Relaxed structures: I-42d SiO2(100) on Pm-3m ScF3(110)

2 cells of SiO2(100) on 3 of ScF3(110), with [001] along [1-11]; the film is strained by +1.1% and −4.3% in the plane and +1.3% along its normal. The learned potential PET-MAD placed the film on the substrate, for up to three pairs of terminations. DFT then relaxed up to 6 Å on each side of the interface, with the rest of the substrate held and the rest of the film rigid, and the same atoms of each slab alone.

The strained slab of I-42d SiO2(100) alone (64 O and 32 Si atoms), relaxed in r2SCAN+rVV10:
96
Lattice="4.0316 5.7015 0 -8.0631 5.7015 0 0 0 33.6" pbc="T T F"
O -7.607 5.665 7.23
O -0.464 6.859 7.182
O -1.699 1.264 7.561
O -5.626 4.344 7.901
Si 0.771 7.111 8.039
Si -0.334 0.972 8.318
Si -3.141 10.322 8.424
O -3.198 3.066 8.56
Si -4.229 4.204 8.561
O 0.189 2.332 9.054
O -3.364 8.873 9.115
O -3.978 5.435 9.494
O 0.934 6.359 9.499
O -3.951 11.269 9.521
O -1.46 5.322 10.045
O -5.52 7.987 10.113
Si 1 2.61 10.444
Si 0.059 5.556 10.546
Si -4.037 8.41 10.529
Si -2.874 5.667 10.686
O 0.752 4.143 10.881
O -3.127 7.192 11.11
O 0.709 1.718 11.757
O -4.101 9.451 11.764
O -3.195 4.627 11.865
O -0.126 6.467 11.879
O -1.683 1.317 12.493
O -5.7 4.166 12.467
Si -0.164 1.307 13.038
Si -4.195 4.158 13.038
Si 0.843 7.005 13.038
Si -3.188 9.856 13.038
O -3.696 2.729 13.592
O -7.728 5.58 13.592
O -0.11 2.338 14.275
O -4.142 5.188 14.275
O 0.791 5.976 14.276
O -3.241 8.827 14.276
O -1.676 5.587 14.956
O -5.708 8.437 14.956
Si 0.843 2.729 15.514
Si -3.188 5.58 15.514
Si -0.164 5.583 15.513
Si -4.195 8.434 15.513
O 0.335 4.155 16.067
O -3.696 7.006 16.067
O 0.791 1.7 16.752
O -3.24 4.551 16.752
O -0.11 6.614 16.75
O -4.142 9.464 16.75
O -1.677 1.31 17.432
O -5.708 4.161 17.432
Si -0.164 1.307 17.989
Si -4.195 4.158 17.989
Si 0.843 7.005 17.989
Si -3.188 9.856 17.989
O -3.696 2.729 18.543
O -7.728 5.58 18.543
O -0.11 2.338 19.226
O -4.142 5.188 19.226
O 0.791 5.976 19.228
O -3.241 8.827 19.228
O -1.676 5.587 19.908
O -5.708 8.437 19.908
Si 0.843 2.729 20.465
Si -3.188 5.58 20.465
Si -0.164 5.583 20.465
Si -4.195 8.434 20.465
O 0.335 4.155 21.019
O -3.696 7.006 21.019
O 0.778 1.684 21.695
O -3.254 4.535 21.695
O -0.106 6.612 21.711
O -4.138 9.462 21.711
O -1.692 1.446 22.469
O -5.724 4.297 22.469
Si 0.811 7.077 22.945
Si -3.22 9.928 22.945
Si -0.16 1.392 22.979
Si -4.192 4.243 22.979
O -3.792 2.763 23.515
O -7.824 5.614 23.515
O 0.032 2.508 24.131
O -4 5.359 24.131
O 0.795 5.934 24.139
O -3.236 8.784 24.139
Si -0.169 5.152 25.111
O -1.631 5.673 25.089
Si -4.201 8.003 25.111
O -5.663 8.524 25.089
Si 0.811 2.477 25.614
Si -3.22 5.327 25.614
O 0.39 4.062 26.078
O -3.642 6.913 26.078
O 0.673 1.278 26.532
O -3.359 4.129 26.532
